Relaxed structures from a DFT study of C at the coincidence interface of Cu(111) with N-terminated TiN(111)

They can include metastable forms and reference structures, such as a clean host or a free molecule. Learned potentials proposed many of the starting structures, and made any amorphous part.

A periodic cell (CCu84N36Ti27), relaxed in r2SCAN with the first 30 atoms held:
148
Lattice="7.5849 4.3791 0 -7.5849 4.3791 0 0 0 22.9093" pbc="T T T"
Ti -0.851 1.461 18.439
Ti -3.37 2.925 18.439
Ti 1.687 2.925 18.439
Ti -5.907 4.39 18.439
Ti -0.851 4.391 18.439
Ti 4.206 4.391 18.439
Ti -3.379 5.839 18.439
Ti 1.677 5.84 18.439
Ti -0.841 7.304 18.439
N -5.062 2.926 19.383
N -0.005 2.925 19.383
N 5.052 2.926 19.383
N -0.005 0.006 19.515
N -2.533 1.466 19.525
N 2.523 1.466 19.525
N -2.533 4.385 19.515
N 2.523 4.385 19.515
N -0.005 5.845 19.525
Cu -1.255 0.756 21.129
Cu -2.557 2.927 21.129
Cu 2.499 2.927 21.129
Cu -6.315 5.093 21.129
Cu -3.784 5.135 21.129
Cu -1.259 5.093 21.129
Cu 1.273 5.135 21.129
Cu 3.798 5.093 21.129
Cu -0.029 7.306 21.129
Cu -5.062 2.926 21.278
Cu -0.005 2.925 21.278
Cu 5.052 2.926 21.278
Cu -0.005 0.006 0.26
Cu -1.283 2.194 0.305
Cu 1.265 2.184 0.304
Cu 3.775 2.196 0.309
Cu -5.055 4.397 0.304
Cu -2.534 4.385 0.263
Cu 0.001 4.397 0.31
Cu 2.523 4.385 0.263
Cu 5.059 4.397 0.304
Cu -1.262 6.565 0.305
Cu 1.245 6.575 0.305
Cu 3.793 6.563 0.309
Cu -0.006 1.462 2.346
Cu -6.328 3.66 2.346
Cu -3.795 3.66 2.348
Cu -1.272 3.656 2.348
Cu 1.264 3.654 2.348
Cu 3.788 3.662 2.349
Cu 6.322 3.659 2.346
Cu -2.53 5.843 2.349
Cu 2.52 5.843 2.348
Cu -2.533 1.466 2.363
Cu 2.523 1.467 2.363
Cu -0.004 5.847 2.363
Cu -1.268 0.741 4.405
Cu 1.265 0.741 4.406
Cu -5.062 2.932 4.403
Cu -2.538 2.93 4.402
Cu -0.002 2.924 4.403
Cu 2.534 2.931 4.403
Cu 5.06 2.931 4.403
Cu -3.788 5.124 4.402
Cu -1.263 5.11 4.402
Cu 1.26 5.111 4.403
Cu 3.784 5.124 4.403
Cu -0.001 7.305 4.404
Cu -0.003 0.009 6.431
Cu -2.531 4.387 6.446
Cu -3.8 2.198 6.468
Cu -1.288 2.212 6.453
Cu 1.278 2.208 6.454
Cu 3.791 2.202 6.469
Cu -5.038 4.399 6.453
Cu 0 4.384 6.468
Cu 2.524 4.388 6.451
Cu 5.035 4.399 6.453
Cu -1.269 6.552 6.454
Cu 1.261 6.557 6.452
Cu -0.014 1.539 8.456
Cu -6.259 3.629 8.455
Cu 6.259 3.613 8.455
Cu -3.768 3.654 8.522
Cu -1.278 3.686 8.522
Cu 1.278 3.67 8.524
Cu 3.769 3.666 8.524
Cu -2.55 5.824 8.523
Cu 2.528 5.825 8.524
Cu -2.552 1.48 8.573
Cu 2.542 1.48 8.574
Cu -0.001 5.824 8.575
C -0.004 0.007 9.592
Cu -5.054 2.928 10.491
Cu -0.008 2.932 10.491
Cu 5.051 2.921 10.491
Cu -2.534 2.946 10.63
Cu 2.573 2.947 10.629
Cu -3.781 5.109 10.63
Cu -1.282 5.108 10.631
Cu 1.253 5.065 10.629
Cu 3.748 5.15 10.629
Cu 6.233 5.13 10.749
Cu 1.31 0.803 10.752
Cu 0.028 7.23 10.752
N 2.513 1.465 12.25
N 2.525 4.387 12.247
N 5.061 5.835 12.249
N 0.003 5.858 12.25
N -2.531 4.386 12.251
N -0.002 0.008 12.389
N -5.067 2.926 12.396
N 0.002 2.919 12.395
N 5.058 2.934 12.395
Ti -1.693 2.929 13.335
Ti 3.362 2.928 13.331
Ti -4.213 4.391 13.335
Ti 0.842 4.393 13.335
Ti -1.687 5.842 13.336
Ti 3.371 5.842 13.333
Ti 0.833 1.47 13.393
Ti 5.899 4.383 13.392
Ti 0.844 7.311 13.393
N -0.85 1.475 14.681
N -3.371 2.925 14.655
N 1.687 2.933 14.666
N -5.894 4.386 14.682
N -0.847 4.39 14.653
N 4.202 4.387 14.666
N -3.378 5.844 14.654
N 1.685 5.839 14.666
N -0.85 7.298 14.681
Ti -0.004 0.007 15.909
Ti -2.532 1.47 15.892
Ti 2.528 1.466 15.891
Ti -5.053 2.923 15.894
Ti -0.007 2.934 15.894
Ti 5.048 2.921 15.893
Ti -2.531 4.385 15.885
Ti 2.524 4.386 15.895
Ti -0.007 5.843 15.892
N 0.841 1.466 17.121
N -1.693 2.926 17.119
N 3.365 2.925 17.121
N -4.217 4.389 17.119
N 0.839 4.388 17.121
N 5.894 4.387 17.122
N -1.689 5.843 17.119
N 3.369 5.844 17.121
N 0.837 7.303 17.121

A periodic cell (CCu83N36Ti27), relaxed in r2SCAN with the first 30 atoms held:
147
Lattice="7.5849 4.3791 0 -7.5849 4.3791 0 0 0 22.9093" pbc="T T T"
Ti -0.851 1.461 18.439
Ti -3.37 2.925 18.439
Ti 1.687 2.925 18.439
Ti -5.907 4.39 18.439
Ti -0.851 4.391 18.439
Ti 4.206 4.391 18.439
Ti -3.379 5.839 18.439
Ti 1.677 5.84 18.439
Ti -0.841 7.304 18.439
N -5.062 2.926 19.383
N -0.005 2.925 19.383
N 5.052 2.926 19.383
N -0.005 0.006 19.515
N -2.533 1.466 19.525
N 2.523 1.466 19.525
N -2.533 4.385 19.515
N 2.523 4.385 19.515
N -0.005 5.845 19.525
Cu -1.255 0.756 21.129
Cu -2.557 2.927 21.129
Cu 2.499 2.927 21.129
Cu -6.315 5.093 21.129
Cu -3.784 5.135 21.129
Cu -1.259 5.093 21.129
Cu 1.273 5.135 21.129
Cu 3.798 5.093 21.129
Cu -0.029 7.306 21.129
Cu -5.062 2.926 21.278
Cu -0.005 2.925 21.278
Cu 5.052 2.926 21.278
Cu 1.288 2.15 0.313
Cu -1.257 2.16 0.317
Cu -2.508 4.35 0.269
Cu -5.03 4.362 0.319
Cu 0.024 4.361 0.319
Cu 2.545 4.35 0.269
Cu 5.08 4.362 0.32
Cu -3.788 6.538 0.316
Cu -1.24 6.531 0.31
Cu 1.27 6.54 0.316
Cu 3.816 6.529 0.312
Cu 0.018 8.73 0.269
Cu 0.042 1.391 2.37
Cu -3.742 3.588 2.364
Cu -1.224 3.588 2.37
Cu 1.309 3.587 2.368
Cu 3.828 3.588 2.366
Cu -5.016 5.776 2.384
Cu -2.486 5.771 2.362
Cu 0.041 5.778 2.377
Cu 2.568 5.77 2.365
Cu 5.098 5.777 2.383
Cu -1.219 7.969 2.367
Cu 1.304 7.97 2.368
Cu -2.457 2.823 4.438
Cu 0.067 2.821 4.436
Cu 2.59 2.824 4.437
Cu -6.252 5.014 4.442
Cu -3.722 5.014 4.43
Cu -1.195 5.013 4.428
Cu 1.327 5.015 4.433
Cu 3.858 5.013 4.427
Cu 6.389 5.016 4.442
Cu -2.466 7.205 4.422
Cu 0.067 7.207 4.425
Cu 2.6 7.206 4.422
Cu -1.171 2.055 6.52
Cu 1.352 2.052 6.511
Cu 5.141 4.249 6.494
Cu -4.955 4.251 6.499
Cu -2.435 4.252 6.481
Cu 0.092 4.251 6.5
Cu 2.618 4.257 6.479
Cu -3.711 6.441 6.495
Cu -1.176 6.445 6.473
Cu 3.884 6.433 6.493
Cu 1.357 6.455 6.483
Cu 0.092 8.629 6.49
Cu -3.649 3.472 8.549
Cu -1.14 3.493 8.54
Cu 1.392 3.461 8.532
Cu -2.424 5.682 8.528
Cu 0.123 5.697 8.532
Cu -1.141 7.866 8.537
Cu 0.116 1.302 8.596
Cu 3.883 3.509 8.556
Cu -4.943 5.66 8.596
Cu 2.621 5.672 8.556
Cu 5.167 5.66 8.586
Cu 1.373 7.898 8.565
Cu -2.423 7.138 10.496
Cu 2.656 7.12 10.503
Cu -2.227 2.712 10.606
Cu 2.67 2.699 10.609
Cu 1.322 4.775 10.589
Cu -3.635 4.879 10.613
Cu 6.466 4.87 10.606
Cu -1.159 4.982 10.592
Cu 0.157 7.069 10.611
Cu -6.2 4.947 10.704
Cu 3.895 4.98 10.676
C -0.158 3.26 11.018
N 0.002 2.918 12.226
N -0.012 0.041 12.254
N -2.527 1.496 12.268
N 2.499 1.496 12.26
N -2.547 4.397 12.292
N 2.499 4.395 12.262
N -0.009 5.87 12.29
N -5.071 2.945 12.38
N 5.041 2.945 12.384
Ti 3.345 2.945 13.325
Ti -4.232 4.417 13.325
Ti 5.893 4.415 13.324
Ti -1.695 5.855 13.317
Ti 3.36 5.858 13.306
Ti 0.821 7.333 13.33
Ti 0.848 1.449 13.41
Ti -1.77 2.94 13.426
Ti 0.868 4.466 13.42
N -0.855 1.487 14.654
N -3.39 2.941 14.661
N 1.669 2.945 14.655
N -5.911 4.402 14.654
N -0.855 4.4 14.654
N 4.2 4.404 14.658
N -3.389 5.86 14.664
N 1.677 5.865 14.66
N -0.853 7.325 14.663
Ti -0.02 0.034 15.887
Ti -2.527 1.471 15.887
Ti 2.508 1.493 15.887
Ti -5.067 2.936 15.867
Ti -0.013 2.941 15.898
Ti 5.046 2.939 15.887
Ti -2.526 4.405 15.885
Ti 2.517 4.386 15.886
Ti -0.023 5.851 15.885
N 0.835 1.473 17.118
N -1.697 2.935 17.117
N 3.364 2.934 17.118
N -4.223 4.395 17.111
N 0.835 4.397 17.117
N 5.889 4.392 17.12
N -1.695 5.854 17.119
N 3.362 5.854 17.113
N 0.833 7.313 17.111

A periodic cell (CCu84N36Ti27), relaxed in r2SCAN with the first 30 atoms held:
148
Lattice="7.5849 4.3791 0 -7.5849 4.3791 0 0 0 22.9093" pbc="T T T"
Ti -0.851 1.461 18.439
Ti -3.37 2.925 18.439
Ti 1.687 2.925 18.439
Ti -5.907 4.39 18.439
Ti -0.851 4.391 18.439
Ti 4.206 4.391 18.439
Ti -3.379 5.839 18.439
Ti 1.677 5.84 18.439
Ti -0.841 7.304 18.439
N -5.062 2.926 19.383
N -0.005 2.925 19.383
N 5.052 2.926 19.383
N -0.005 0.006 19.515
N -2.533 1.466 19.525
N 2.523 1.466 19.525
N -2.533 4.385 19.515
N 2.523 4.385 19.515
N -0.005 5.845 19.525
Cu -1.255 0.756 21.129
Cu -2.557 2.927 21.129
Cu 2.499 2.927 21.129
Cu -6.315 5.093 21.129
Cu -3.784 5.135 21.129
Cu -1.259 5.093 21.129
Cu 1.273 5.135 21.129
Cu 3.798 5.093 21.129
Cu -0.029 7.306 21.129
Cu -5.062 2.926 21.278
Cu -0.005 2.925 21.278
Cu 5.052 2.926 21.278
Cu -0.006 0.005 0.26
Cu -1.285 2.19 0.306
Cu 1.266 2.179 0.307
Cu 3.775 2.198 0.308
Cu -5.054 4.396 0.308
Cu -2.53 4.382 0.263
Cu 0.001 4.395 0.308
Cu 2.519 4.383 0.262
Cu 5.056 4.395 0.309
Cu -1.263 6.563 0.305
Cu 1.245 6.573 0.304
Cu 3.791 6.565 0.307
Cu 1.262 3.647 2.349
Cu -6.326 3.658 2.347
Cu 6.318 3.657 2.347
Cu -2.532 5.841 2.348
Cu 2.519 5.841 2.348
Cu -2.54 1.467 2.366
Cu -0.006 1.457 2.351
Cu 2.53 1.467 2.366
Cu -1.27 3.649 2.351
Cu -3.787 3.661 2.35
Cu 3.778 3.662 2.351
Cu -0.006 5.841 2.361
Cu -1.278 0.747 4.401
Cu 1.272 0.746 4.404
Cu -5.041 2.934 4.396
Cu -2.531 2.925 4.412
Cu -0.002 2.92 4.419
Cu 2.525 2.925 4.412
Cu 5.037 2.933 4.398
Cu -3.788 5.121 4.421
Cu -1.27 5.098 4.399
Cu 1.265 5.097 4.395
Cu 3.783 5.12 4.419
Cu -0.003 7.306 4.386
Cu -0.008 0.086 6.42
Cu -1.352 6.523 6.418
Cu 1.342 6.524 6.411
Cu -3.774 2.189 6.486
Cu -1.277 2.213 6.486
Cu 1.266 2.209 6.486
Cu 3.762 2.19 6.486
Cu -5.043 4.399 6.482
Cu -2.55 4.367 6.473
Cu -0.002 4.37 6.487
Cu 2.539 4.366 6.473
Cu 5.035 4.401 6.484
C 0 7.281 7.516
Cu -2.544 1.485 8.606
Cu -0.016 1.486 8.558
Cu 2.53 1.487 8.606
Cu 1.278 3.648 8.559
Cu -6.262 3.718 8.616
Cu -3.776 3.658 8.563
Cu -1.286 3.659 8.559
Cu 3.769 3.669 8.562
Cu 6.255 3.704 8.617
Cu -2.562 5.823 8.563
Cu 2.532 5.823 8.561
Cu -0.008 5.778 8.692
Cu -5.047 2.921 10.524
Cu -0.009 2.935 10.504
Cu 5.028 2.922 10.525
Cu 1.247 0.772 10.673
Cu -2.514 2.926 10.666
Cu 2.54 2.927 10.665
Cu -3.824 5.099 10.653
Cu -1.299 5.124 10.688
Cu 1.257 5.086 10.69
Cu 3.779 5.139 10.651
Cu 6.292 5.113 10.677
Cu 0.014 7.307 10.708
N -0.003 0.007 12.259
N -2.53 1.466 12.271
N 2.526 1.466 12.268
N -2.532 4.387 12.261
N 2.526 4.385 12.26
N -0.002 5.847 12.272
N -5.061 2.925 12.412
N 0 2.929 12.399
N 5.054 2.925 12.412
Ti 0.843 1.462 13.344
Ti -1.691 2.927 13.347
Ti 3.361 2.927 13.346
Ti -4.212 4.391 13.343
Ti 5.9 4.393 13.349
Ti 3.372 5.841 13.345
Ti 0.843 4.392 13.354
Ti -1.684 5.841 13.351
Ti 0.835 7.307 13.357
N -0.847 1.465 14.665
N -3.371 2.926 14.665
N 1.684 2.926 14.668
N -5.903 4.388 14.666
N -0.847 4.387 14.666
N 4.208 4.387 14.667
N -3.376 5.844 14.668
N 1.682 5.844 14.668
N -0.846 7.306 14.669
Ti -0.005 0.008 15.894
Ti -2.531 1.466 15.893
Ti 2.524 1.466 15.893
Ti -5.059 2.927 15.893
Ti -0.006 2.926 15.893
Ti 5.053 2.926 15.895
Ti -2.532 4.385 15.893
Ti 2.525 4.387 15.893
Ti -0.004 5.845 15.895
N 0.84 1.465 17.119
N -1.692 2.926 17.12
N 3.365 2.926 17.12
N -4.217 4.388 17.12
N 0.84 4.387 17.119
N 5.896 4.388 17.12
N -1.689 5.844 17.12
N 3.368 5.845 17.119
N 0.837 7.305 17.119

A periodic cell (CCu84N36Ti27), relaxed in r2SCAN with the first 30 atoms held:
148
Lattice="7.5849 4.3791 0 -7.5849 4.3791 0 0 0 22.9093" pbc="T T T"
Ti -0.851 1.461 18.439
Ti -3.37 2.925 18.439
Ti 1.687 2.925 18.439
Ti -5.907 4.39 18.439
Ti -0.851 4.391 18.439
Ti 4.206 4.391 18.439
Ti -3.379 5.839 18.439
Ti 1.677 5.84 18.439
Ti -0.841 7.304 18.439
N -5.062 2.926 19.383
N -0.005 2.925 19.383
N 5.052 2.926 19.383
N -0.005 0.006 19.515
N -2.533 1.466 19.525
N 2.523 1.466 19.525
N -2.533 4.385 19.515
N 2.523 4.385 19.515
N -0.005 5.845 19.525
Cu -1.255 0.756 21.129
Cu -2.557 2.927 21.129
Cu 2.499 2.927 21.129
Cu -6.315 5.093 21.129
Cu -3.784 5.135 21.129
Cu -1.259 5.093 21.129
Cu 1.273 5.135 21.129
Cu 3.798 5.093 21.129
Cu -0.029 7.306 21.129
Cu -5.062 2.926 21.278
Cu -0.005 2.925 21.278
Cu 5.052 2.926 21.278
Cu -0.005 0.004 0.264
Cu -1.282 2.196 0.306
Cu 1.265 2.184 0.306
Cu 3.773 2.198 0.308
Cu -5.058 4.396 0.309
Cu -2.535 4.385 0.264
Cu 0.001 4.396 0.305
Cu 2.524 4.385 0.264
Cu 5.061 4.396 0.309
Cu -1.265 6.561 0.309
Cu 1.247 6.572 0.308
Cu 3.795 6.567 0.309
Cu -0.006 1.46 2.349
Cu -1.273 3.661 2.349
Cu 1.267 3.659 2.349
Cu -2.529 1.469 2.364
Cu 2.521 1.469 2.365
Cu -3.797 3.662 2.353
Cu 3.791 3.664 2.353
Cu 6.323 3.651 2.353
Cu -2.539 5.844 2.353
Cu -0.004 5.843 2.364
Cu 2.529 5.844 2.353
Cu 1.256 8.032 2.353
Cu -5.057 2.929 4.412
Cu -2.542 2.935 4.405
Cu 0 2.93 4.386
Cu 2.541 2.934 4.406
Cu 5.056 2.929 4.412
Cu -6.319 5.105 4.403
Cu -3.799 5.122 4.417
Cu -1.276 5.128 4.404
Cu 1.275 5.128 4.405
Cu 3.798 5.122 4.42
Cu 6.318 5.105 4.406
Cu 0 7.301 4.417
Cu -1.342 2.157 6.434
Cu 1.336 2.151 6.435
Cu -0.001 4.475 6.434
Cu 3.804 2.196 6.484
Cu -5.044 4.378 6.484
Cu -2.551 4.403 6.472
Cu 2.547 4.4 6.47
Cu 5.044 4.379 6.485
Cu -1.269 6.592 6.485
Cu 1.266 6.593 6.483
Cu 3.775 6.571 6.484
Cu -0.001 8.742 6.472
C -0.001 2.93 7.551
Cu -0.013 1.357 8.624
Cu -6.318 3.65 8.556
Cu -3.803 3.659 8.557
Cu -1.359 3.723 8.625
Cu 1.366 3.707 8.625
Cu 3.809 3.671 8.558
Cu -5.041 5.835 8.609
Cu 5.035 5.838 8.611
Cu -2.549 5.858 8.558
Cu -0.003 5.871 8.609
Cu 2.533 5.857 8.556
Cu -1.264 8.018 8.558
Cu -5.06 2.928 10.513
Cu -0.002 2.928 10.521
Cu 5.054 2.928 10.515
Cu -3.797 5.092 10.65
Cu 0.02 7.318 10.649
Cu 1.268 0.751 10.686
Cu -2.523 2.916 10.685
Cu 2.563 2.919 10.68
Cu 1.245 5.116 10.684
Cu 3.767 5.133 10.653
Cu 6.292 5.09 10.681
Cu -1.279 5.154 10.682
N -0.004 0.005 12.264
N -2.53 1.466 12.271
N 2.526 1.468 12.272
N -2.532 4.388 12.264
N 2.527 4.386 12.264
N -0.004 5.845 12.272
N -5.06 2.926 12.403
N -0.003 2.927 12.404
N 5.054 2.925 12.404
Ti -4.213 4.394 13.344
Ti 5.899 4.392 13.35
Ti 3.372 5.841 13.345
Ti 0.832 7.306 13.344
Ti 0.841 1.462 13.351
Ti -1.695 2.928 13.352
Ti 3.363 2.927 13.35
Ti 0.845 4.393 13.352
Ti -1.686 5.841 13.351
N -0.846 1.465 14.668
N -3.373 2.927 14.666
N 1.684 2.926 14.669
N -5.904 4.387 14.666
N -0.847 4.386 14.668
N 4.209 4.388 14.667
N -3.376 5.844 14.668
N 1.681 5.844 14.666
N -0.844 7.306 14.668
Ti -0.005 0.007 15.893
Ti -2.532 1.467 15.893
Ti 2.525 1.467 15.894
Ti -5.061 2.926 15.89
Ti -0.004 2.927 15.894
Ti 5.053 2.926 15.894
Ti -2.533 4.386 15.894
Ti 2.526 4.386 15.894
Ti -0.004 5.845 15.894
N 0.84 1.464 17.119
N -1.692 2.925 17.119
N 3.365 2.926 17.12
N -4.218 4.387 17.12
N 0.839 4.388 17.119
N 5.896 4.387 17.12
N -1.689 5.845 17.12
N 3.368 5.845 17.12
N 0.837 7.305 17.119

A periodic cell (CCu84N36Ti27), relaxed in r2SCAN with the first 30 atoms held:
148
Lattice="7.5849 4.3791 0 -7.5849 4.3791 0 0 0 22.9093" pbc="T T T"
Ti -0.851 1.461 18.439
Ti -3.37 2.925 18.439
Ti 1.687 2.925 18.439
Ti -5.907 4.39 18.439
Ti -0.851 4.391 18.439
Ti 4.206 4.391 18.439
Ti -3.379 5.839 18.439
Ti 1.677 5.84 18.439
Ti -0.841 7.304 18.439
N -5.062 2.926 19.383
N -0.005 2.925 19.383
N 5.052 2.926 19.383
N -0.005 0.006 19.515
N -2.533 1.466 19.525
N 2.523 1.466 19.525
N -2.533 4.385 19.515
N 2.523 4.385 19.515
N -0.005 5.845 19.525
Cu -1.255 0.756 21.129
Cu -2.557 2.927 21.129
Cu 2.499 2.927 21.129
Cu -6.315 5.093 21.129
Cu -3.784 5.135 21.129
Cu -1.259 5.093 21.129
Cu 1.273 5.135 21.129
Cu 3.798 5.093 21.129
Cu -0.029 7.306 21.129
Cu -5.062 2.926 21.278
Cu -0.005 2.925 21.278
Cu 5.052 2.926 21.278
Cu -1.287 2.181 0.303
Cu 1.261 2.172 0.308
Cu 3.77 2.182 0.303
Cu -5.06 4.384 0.308
Cu -2.538 4.371 0.264
Cu -0.002 4.384 0.308
Cu 2.52 4.373 0.259
Cu 5.054 4.383 0.305
Cu 7.575 4.373 0.259
Cu -1.268 6.549 0.304
Cu 3.788 6.549 0.303
Cu 1.241 6.562 0.307
Cu -0.014 1.437 2.348
Cu -3.803 3.628 2.346
Cu -1.278 3.63 2.346
Cu 1.26 3.636 2.346
Cu 3.779 3.633 2.343
Cu -2.543 5.814 2.348
Cu 2.514 5.816 2.347
Cu -1.273 8.01 2.342
Cu 1.244 8.015 2.345
Cu -5.066 5.821 2.363
Cu -0.016 5.82 2.362
Cu 5.044 5.819 2.355
Cu -2.542 2.885 4.395
Cu 0 2.895 4.397
Cu 2.519 2.892 4.402
Cu -6.33 5.085 4.406
Cu -3.804 5.068 4.404
Cu -1.28 5.07 4.405
Cu 1.245 5.087 4.403
Cu 3.775 5.079 4.396
Cu 6.309 5.079 4.398
Cu -2.542 7.264 4.398
Cu -0.021 7.272 4.402
Cu 2.501 7.275 4.396
Cu -1.261 2.163 6.43
Cu 2.49 4.342 6.441
Cu 5.038 4.338 6.431
Cu -3.816 6.501 6.45
Cu 3.748 6.54 6.426
Cu -0.005 8.72 6.444
Cu 1.26 2.147 6.474
Cu -5.076 4.339 6.466
Cu -2.547 4.319 6.458
Cu -0.015 4.34 6.465
Cu -1.282 6.504 6.453
Cu 1.227 6.53 6.468
Cu -2.556 1.526 8.425
Cu -0.011 1.399 8.525
Cu -3.815 3.609 8.529
Cu -1.28 3.614 8.531
Cu 1.234 3.58 8.534
Cu 3.69 3.554 8.455
Cu -2.557 5.741 8.52
Cu 2.472 5.784 8.519
Cu -1.206 7.926 8.471
Cu 1.253 7.973 8.531
Cu -5.087 5.759 8.573
Cu -0.019 5.755 8.566
C 5.026 4.396 9.525
Cu -0.026 2.828 10.499
Cu -2.551 7.149 10.534
Cu 2.509 7.221 10.496
Cu -2.53 2.776 10.623
Cu 2.498 2.785 10.638
Cu -6.326 5.031 10.642
Cu -3.812 4.98 10.641
Cu -1.32 5.002 10.645
Cu 1.189 4.991 10.638
Cu 0.034 7.155 10.626
Cu 6.385 4.946 10.748
Cu 3.643 5.014 10.697
N 0 0.017 12.277
N -2.52 1.473 12.309
N 2.534 1.472 12.27
N -2.539 4.391 12.271
N 2.514 4.399 12.265
N 0.006 5.846 12.265
N -5.053 2.934 12.394
N 0.001 2.936 12.397
N 5.06 2.933 12.43
Ti 0.848 1.473 13.343
Ti -1.692 2.935 13.335
Ti 3.362 2.932 13.346
Ti -1.683 5.847 13.332
Ti 3.376 5.854 13.345
Ti 0.838 7.313 13.335
Ti -4.21 4.398 13.355
Ti 0.845 4.398 13.36
Ti 5.895 4.397 13.403
N -0.842 1.476 14.675
N -3.372 2.933 14.67
N 1.687 2.931 14.666
N -5.905 4.393 14.664
N -0.847 4.394 14.668
N 4.208 4.393 14.674
N -3.374 5.849 14.67
N 1.683 5.852 14.667
N -0.839 7.307 14.671
Ti 0.002 0.011 15.898
Ti -2.533 1.474 15.9
Ti 2.522 1.472 15.893
Ti -5.062 2.931 15.895
Ti -0.002 2.929 15.894
Ti 5.053 2.926 15.899
Ti -2.529 4.39 15.893
Ti 2.53 4.391 15.892
Ti -0.005 5.854 15.895
N 0.841 1.468 17.122
N -1.691 2.93 17.122
N 3.365 2.929 17.121
N -4.216 4.391 17.119
N 0.84 4.39 17.119
N 5.897 4.389 17.12
N -1.688 5.845 17.122
N 3.368 5.848 17.122
N 0.838 7.307 17.121

A periodic cell (CCu83N36Ti27), relaxed in r2SCAN with the first 30 atoms held:
147
Lattice="7.5849 4.3791 0 -7.5849 4.3791 0 0 0 22.9093" pbc="T T T"
Ti -0.851 1.461 18.439
Ti -3.37 2.925 18.439
Ti 1.687 2.925 18.439
Ti -5.907 4.39 18.439
Ti -0.851 4.391 18.439
Ti 4.206 4.391 18.439
Ti -3.379 5.839 18.439
Ti 1.677 5.84 18.439
Ti -0.841 7.304 18.439
N -5.062 2.926 19.383
N -0.005 2.925 19.383
N 5.052 2.926 19.383
N -0.005 0.006 19.515
N -2.533 1.466 19.525
N 2.523 1.466 19.525
N -2.533 4.385 19.515
N 2.523 4.385 19.515
N -0.005 5.845 19.525
Cu -1.255 0.756 21.129
Cu -2.557 2.927 21.129
Cu 2.499 2.927 21.129
Cu -6.315 5.093 21.129
Cu -3.784 5.135 21.129
Cu -1.259 5.093 21.129
Cu 1.273 5.135 21.129
Cu 3.798 5.093 21.129
Cu -0.029 7.306 21.129
Cu -5.062 2.926 21.278
Cu -0.005 2.925 21.278
Cu 5.052 2.926 21.278
Cu -0.005 0.012 0.266
Cu -1.287 2.198 0.311
Cu 1.264 2.187 0.312
Cu 3.773 2.197 0.308
Cu -5.054 4.399 0.309
Cu -2.534 4.387 0.264
Cu -0.002 4.401 0.31
Cu 2.52 4.383 0.266
Cu 5.058 4.396 0.311
Cu -1.262 6.567 0.312
Cu 1.249 6.577 0.312
Cu 3.792 6.564 0.313
Cu -2.534 1.464 2.373
Cu -0.012 1.473 2.359
Cu 2.521 1.473 2.367
Cu -6.324 3.665 2.354
Cu -3.792 3.658 2.355
Cu -1.274 3.665 2.358
Cu 1.256 3.664 2.358
Cu 3.785 3.66 2.355
Cu 6.328 3.665 2.357
Cu -2.531 5.848 2.354
Cu 2.524 5.837 2.358
Cu 0.001 5.855 2.372
Cu -1.266 0.746 4.427
Cu 1.246 0.751 4.41
Cu -2.525 2.92 4.415
Cu -0.008 2.939 4.43
Cu 2.514 2.946 4.409
Cu 5.07 2.948 4.408
Cu -3.792 5.125 4.391
Cu -1.251 5.129 4.415
Cu 1.261 5.124 4.425
Cu 3.792 5.114 4.428
Cu 0.009 7.319 4.427
Cu 2.525 7.295 4.408
Cu 3.786 2.291 6.429
Cu -5.128 4.357 6.426
Cu -2.471 4.361 6.432
Cu -0.02 0.016 6.486
Cu -1.257 2.195 6.51
Cu 1.247 2.217 6.496
Cu 0.014 4.396 6.504
Cu 2.519 4.414 6.488
Cu 5.062 4.417 6.505
Cu -1.238 6.599 6.485
Cu 1.248 6.572 6.502
Cu 3.797 6.554 6.491
C -3.812 5.139 7.573
Cu -2.512 1.47 8.639
Cu -0.004 1.461 8.584
Cu -3.768 3.571 8.623
Cu -6.338 3.674 8.577
Cu -1.252 3.668 8.581
Cu 1.278 3.677 8.579
Cu 3.784 3.695 8.581
Cu 6.344 3.682 8.578
Cu 2.521 5.838 8.578
Cu -2.436 5.901 8.616
Cu 0.019 5.855 8.628
Cu 2.473 1.511 8.722
Cu -5.059 2.939 10.523
Cu 0.002 2.931 10.516
Cu 5.063 2.949 10.53
Cu -1.265 0.742 10.69
Cu 1.302 0.764 10.73
Cu 2.563 2.914 10.715
Cu -2.531 2.984 10.709
Cu -1.306 5.139 10.691
Cu 1.248 5.1 10.68
Cu 3.791 5.152 10.668
Cu 0.022 7.31 10.664
N 2.5 1.484 12.271
N -2.501 4.371 12.258
N 2.527 4.388 12.265
N 7.576 4.379 12.27
N 0.002 5.844 12.274
N 5.052 5.836 12.281
N -0.002 2.921 12.408
N 5.048 2.919 12.405
N 2.522 7.3 12.397
Ti -4.202 4.408 13.238
Ti 3.353 2.913 13.335
Ti 0.84 4.385 13.346
Ti -1.691 5.826 13.325
Ti 0.833 1.458 13.368
Ti -1.691 2.915 13.357
Ti 5.895 4.382 13.352
Ti 3.371 5.835 13.353
Ti 0.829 7.303 13.356
N -0.85 1.459 14.673
N -3.374 2.929 14.659
N 1.683 2.927 14.672
N -5.898 4.385 14.66
N -0.846 4.386 14.67
N 4.206 4.382 14.668
N -3.38 5.834 14.652
N 1.682 5.842 14.666
N -0.847 7.3 14.666
Ti -0.008 0.006 15.898
Ti -2.529 1.462 15.898
Ti 2.524 1.46 15.886
Ti -5.057 2.933 15.884
Ti -0.004 2.923 15.901
Ti 5.056 2.927 15.892
Ti -2.535 4.383 15.883
Ti 2.525 4.386 15.896
Ti -0.003 5.848 15.895
N 0.842 1.463 17.12
N -1.694 2.926 17.119
N 3.365 2.923 17.116
N -4.216 4.387 17.118
N 0.839 4.387 17.12
N 5.894 4.385 17.122
N -1.691 5.842 17.117
N 3.367 5.845 17.117
N 0.839 7.304 17.118
